Relaxed structures: P-3m1 MgBr2(0001) on Cc Cu2SiSe3(010)

10 cells of MgBr2(0001) on 3 of Cu2SiSe3(010), with [1-100] along [100]; the film is strained by +0.9% and −1.3% in the plane and +0.6% along its normal. The learned potential PET-MAD placed the film on the substrate, for up to three pairs of terminations. DFT then relaxed up to 6 Å on each side of the interface, with the rest of the substrate held and the rest of the film rigid, and the same atoms of each slab alone.

The interface (60 Br, 48 Cu, 30 Mg, 72 Se and 24 Si atoms), relaxed in r2SCAN+rVV10:
234
Lattice="6.6531 0 0 -0.3295 18.9499 0 0 0 56" pbc="T T F"
Se 4.475 5.409 7.565
Se -0.07 11.726 7.565
Se 2.038 18.042 7.565
Se 0.068 2.44 7.723
Se 2.176 8.757 7.723
Se 4.284 15.073 7.723
Si 4.844 3.396 8.419
Si 0.299 9.713 8.419
Si 2.407 16.029 8.419
Cu 0.564 0.263 8.569
Cu 2.671 6.58 8.569
Cu 4.779 12.896 8.569
Se 3.399 2.298 9.717
Cu 5.365 6.154 9.664
Se 5.507 8.614 9.717
Cu 0.82 12.471 9.664
Se 0.962 14.931 9.717
Cu 2.927 18.788 9.664
Cu 1.105 3.074 9.81
Cu 3.213 9.391 9.81
Cu 5.321 15.707 9.81
Se 1.075 5.5 9.936
Se 3.182 11.817 9.936
Se 5.29 18.133 9.936
Cu 4.363 3.161 11.725
Cu 6.471 9.478 11.725
Cu 1.926 15.794 11.725
Se 0.008 2.242 11.833
Se 4.387 5.552 11.779
Si 2.21 6.156 11.753
Se 2.116 8.559 11.833
Se -0.159 11.869 11.779
Si 4.318 12.473 11.753
Se 4.224 14.876 11.833
Se 1.949 18.186 11.779
Si -0.227 18.789 11.753
Se 3.349 2.386 13.746
Si 1.179 3.006 13.748
Se 1.055 5.404 13.677
Se 5.457 8.702 13.746
Si 3.287 9.323 13.748
Se 3.163 11.721 13.677
Se 0.912 15.019 13.746
Si 5.395 15.639 13.748
Se 5.271 18.038 13.677
Cu 5.435 6.314 13.772
Cu 0.89 12.631 13.772
Cu 2.998 18.948 13.772
Se 0.04 2.358 15.586
Cu 2.163 6.3 15.621
Se 2.147 8.675 15.586
Cu 4.271 12.616 15.621
Se 4.255 14.992 15.586
Cu -0.275 18.933 15.621
Cu 4.435 3.141 15.736
Cu -0.11 9.458 15.736
Cu 1.998 15.774 15.736
Se 4.42 5.517 15.771
Se -0.125 11.833 15.771
Se 1.983 18.15 15.771
Cu 1.054 3.156 17.584
Se 1.077 5.544 17.61
Si 5.56 6.164 17.609
Cu 3.162 9.473 17.584
Se 3.184 11.861 17.61
Si 1.014 12.481 17.609
Cu 5.27 15.789 17.584
Se 5.292 18.177 17.61
Si 3.122 18.797 17.609
Se 3.327 2.246 17.68
Se 5.435 8.563 17.68
Se 0.89 14.879 17.68
Se 4.381 5.404 19.52
Se -0.164 11.721 19.52
Se 1.944 18.038 19.52
Se 0.023 2.386 19.589
Si 4.506 3.006 19.591
Cu 2.108 6.314 19.615
Se 2.131 8.702 19.589
Si -0.04 9.323 19.591
Cu 4.216 12.631 19.615
Se 4.238 15.019 19.589
Si 2.068 15.639 19.591
Cu -0.329 18.948 19.615
Se 3.366 2.358 21.428
Se 5.474 8.675 21.428
Se 0.929 14.992 21.428
Cu 5.489 6.3 21.463
Cu 0.944 12.616 21.463
Cu 3.052 18.933 21.463
Cu 1.109 3.141 21.579
Se 1.094 5.517 21.614
Cu 3.217 9.458 21.579
Se 3.201 11.833 21.614
Cu 5.324 15.774 21.579
Se 5.309 18.15 21.614
Cu 4.381 3.156 23.427
Cu -0.164 9.473 23.427
Cu 1.944 15.789 23.427
Se 0.001 2.246 23.522
Se 4.403 5.544 23.453
Si 2.233 6.164 23.452
Se 2.109 8.563 23.522
Se -0.142 11.861 23.453
Si 4.341 12.481 23.452
Se 4.217 14.879 23.522
Se 1.966 18.177 23.453
Si -0.204 18.797 23.452
Se 3.337 2.381 25.416
Si 1.163 3.005 25.429
Se 1.06 5.404 25.368
Se 5.447 8.693 25.415
Si 3.272 9.316 25.433
Se 3.17 11.718 25.365
Se 0.904 15.017 25.422
Si 5.382 15.638 25.429
Se 5.276 18.038 25.364
Cu 5.394 6.297 25.537
Cu 0.853 12.621 25.526
Cu 2.959 18.932 25.526
Se 0.057 2.327 27.266
Se 2.171 8.637 27.274
Se 4.277 14.966 27.268
Cu 2.202 6.215 27.394
Cu 4.345 12.548 27.354
Cu -0.211 18.857 27.363
Se 4.436 5.348 27.497
Se -0.089 11.67 27.494
Se 2.016 18.005 27.504
Cu 4.342 2.765 27.593
Cu 6.461 9.1 27.577
Cu 1.917 15.439 27.587
Si 3.795 0.389 28.602
Si 5.894 6.659 28.604
Si 1.356 12.986 28.612
Cu 1.501 3.514 28.715
Cu 3.632 9.829 28.709
Cu 5.732 16.169 28.702
Se 3.224 12.038 29.415
Se 5.312 18.371 29.428
Se 1.079 5.702 29.458
Se 5.421 8.59 29.638
Se 0.861 14.916 29.638
Se 3.298 2.306 29.661
Br 5.773 2.373 32.796
Br 2.4 4.288 32.78
Br 5.676 6.201 32.782
Br 2.317 8.122 32.792
Br 2.469 0.462 32.856
Br 5.597 10.043 32.88
Br 2.227 11.91 32.931
Br 5.543 13.787 32.924
Br 5.499 17.524 32.934
Br 2.206 15.672 32.956
Mg 3.551 2.402 34.299
Mg 0.173 4.296 34.279
Mg 3.462 6.204 34.28
Mg 0.102 8.097 34.3
Mg 0.256 0.512 34.362
Mg 3.379 9.989 34.37
Mg 0.027 11.897 34.432
Mg 3.338 13.782 34.442
Mg 3.28 17.566 34.437
Mg -0.017 15.669 34.452
Br 1.335 2.435 35.817
Br 4.617 4.313 35.791
Br 1.25 6.194 35.786
Br 4.539 8.074 35.819
Br 4.691 0.553 35.868
Br 1.171 9.954 35.874
Br 4.463 11.868 35.92
Br 1.115 13.778 35.949
Br 1.061 17.599 35.925
Br 4.419 15.677 35.953
Br 2.479 0.543 39.143
Br 5.773 2.438 39.143
Br 2.413 4.333 39.143
Br 5.707 6.228 39.143
Br 2.348 8.123 39.143
Br 5.641 10.018 39.143
Br 2.282 11.913 39.143
Br 5.575 13.808 39.143
Br 2.216 15.703 39.143
Br 5.509 17.598 39.143
Mg 0.264 0.546 40.644
Mg 3.557 2.441 40.644
Mg 0.198 4.336 40.644
Mg 3.491 6.231 40.644
Mg 0.132 8.126 40.644
Mg 3.426 10.021 40.644
Mg 0.066 11.916 40.644
Mg 3.36 13.811 40.644
Mg 0 15.706 40.644
Mg 3.294 17.601 40.644
Br 4.7 0.547 42.145
Br 1.341 2.442 42.145
Br 4.635 4.337 42.145
Br 1.275 6.232 42.145
Br 4.569 8.127 42.145
Br 1.209 10.022 42.145
Br 4.503 11.917 42.145
Br 1.143 13.812 42.145
Br 4.437 15.707 42.145
Br 1.077 17.602 42.145
Br 2.487 0.554 45.45
Br 5.78 2.449 45.45
Br 2.421 4.344 45.45
Br 5.715 6.239 45.45
Br 2.355 8.134 45.45
Br 5.649 10.029 45.45
Br 2.289 11.924 45.45
Br 5.583 13.819 45.45
Br 2.223 15.713 45.45
Br 5.517 17.608 45.45
Mg 0.27 0.559 46.951
Mg 3.564 2.454 46.951
Mg 0.204 4.349 46.951
Mg 3.498 6.244 46.951
Mg 0.138 8.139 46.951
Mg 3.432 10.034 46.951
Mg 0.073 11.929 46.951
Mg 3.366 13.824 46.951
Mg 0.007 15.719 46.951
Mg 3.3 17.614 46.951
Br 4.711 0.562 48.459
Br 1.351 2.457 48.459
Br 4.645 4.352 48.459
Br 1.285 6.247 48.459
Br 4.579 8.142 48.459
Br 1.219 10.037 48.459
Br 4.513 11.932 48.459
Br 1.153 13.827 48.459
Br 4.447 15.722 48.459
Br 1.088 17.617 48.459

The strained slab of P-3m1 MgBr2(0001) alone (60 Br and 30 Mg atoms), relaxed in r2SCAN+rVV10:
90
Lattice="6.6531 0 0 -0.3295 18.9499 0 0 0 28.8" pbc="T T F"
Br 2.417 0.441 6.61
Br 5.708 2.334 6.61
Br 2.348 4.231 6.608
Br 5.644 6.126 6.611
Br 2.283 8.02 6.61
Br 5.576 9.918 6.611
Br 2.218 11.812 6.61
Br 5.509 13.709 6.611
Br 2.156 15.601 6.612
Br 5.444 17.497 6.608
Mg 0.199 0.448 8.116
Mg 3.492 2.344 8.117
Mg 0.132 4.237 8.117
Mg 3.425 6.133 8.117
Mg 0.067 8.029 8.118
Mg 3.359 9.923 8.116
Mg 0.002 11.82 8.118
Mg 3.295 13.713 8.12
Mg -0.064 15.609 8.115
Mg 3.229 17.504 8.118
Br 4.641 0.453 9.619
Br 1.281 2.345 9.617
Br 4.574 4.241 9.617
Br 1.213 6.136 9.616
Br 4.507 8.032 9.616
Br 1.149 9.926 9.617
Br 4.443 11.817 9.615
Br 1.083 13.717 9.618
Br 4.374 15.611 9.621
Br 1.017 17.506 9.616
Br 2.475 0.539 12.875
Br 5.769 2.434 12.875
Br 2.409 4.329 12.875
Br 5.703 6.224 12.875
Br 2.343 8.119 12.875
Br 5.637 10.014 12.875
Br 2.278 11.909 12.875
Br 5.571 13.804 12.875
Br 2.212 15.699 12.875
Br 5.505 17.594 12.875
Mg 0.26 0.542 14.376
Mg 3.553 2.437 14.376
Mg 0.194 4.332 14.376
Mg 3.487 6.227 14.376
Mg 0.128 8.122 14.376
Mg 3.422 10.017 14.376
Mg 0.062 11.912 14.376
Mg 3.356 13.807 14.376
Mg -0.004 15.702 14.376
Mg 3.29 17.597 14.376
Br 4.696 0.543 15.878
Br 1.337 2.438 15.878
Br 4.63 4.333 15.878
Br 1.271 6.228 15.878
Br 4.564 8.123 15.878
Br 1.205 10.018 15.878
Br 4.499 11.913 15.878
Br 1.139 13.808 15.878
Br 4.433 15.703 15.878
Br 1.073 17.598 15.878
Br 2.483 0.55 19.183
Br 5.776 2.445 19.183
Br 2.417 4.34 19.183
Br 5.71 6.235 19.183
Br 2.351 8.13 19.183
Br 5.645 10.025 19.183
Br 2.285 11.92 19.183
Br 5.579 13.815 19.183
Br 2.219 15.71 19.183
Br 5.513 17.605 19.183
Mg 0.266 0.555 20.683
Mg 3.56 2.45 20.683
Mg 0.2 4.345 20.683
Mg 3.494 6.24 20.683
Mg 0.134 8.135 20.683
Mg 3.428 10.03 20.683
Mg 0.068 11.925 20.683
Mg 3.362 13.82 20.683
Mg 0.003 15.715 20.683
Mg 3.296 17.61 20.683
Br 4.707 0.559 22.192
Br 1.347 2.454 22.192
Br 4.641 4.349 22.192
Br 1.281 6.244 22.192
Br 4.575 8.139 22.192
Br 1.215 10.034 22.192
Br 4.509 11.929 22.192
Br 1.149 13.824 22.192
Br 4.443 15.719 22.192
Br 1.083 17.614 22.192
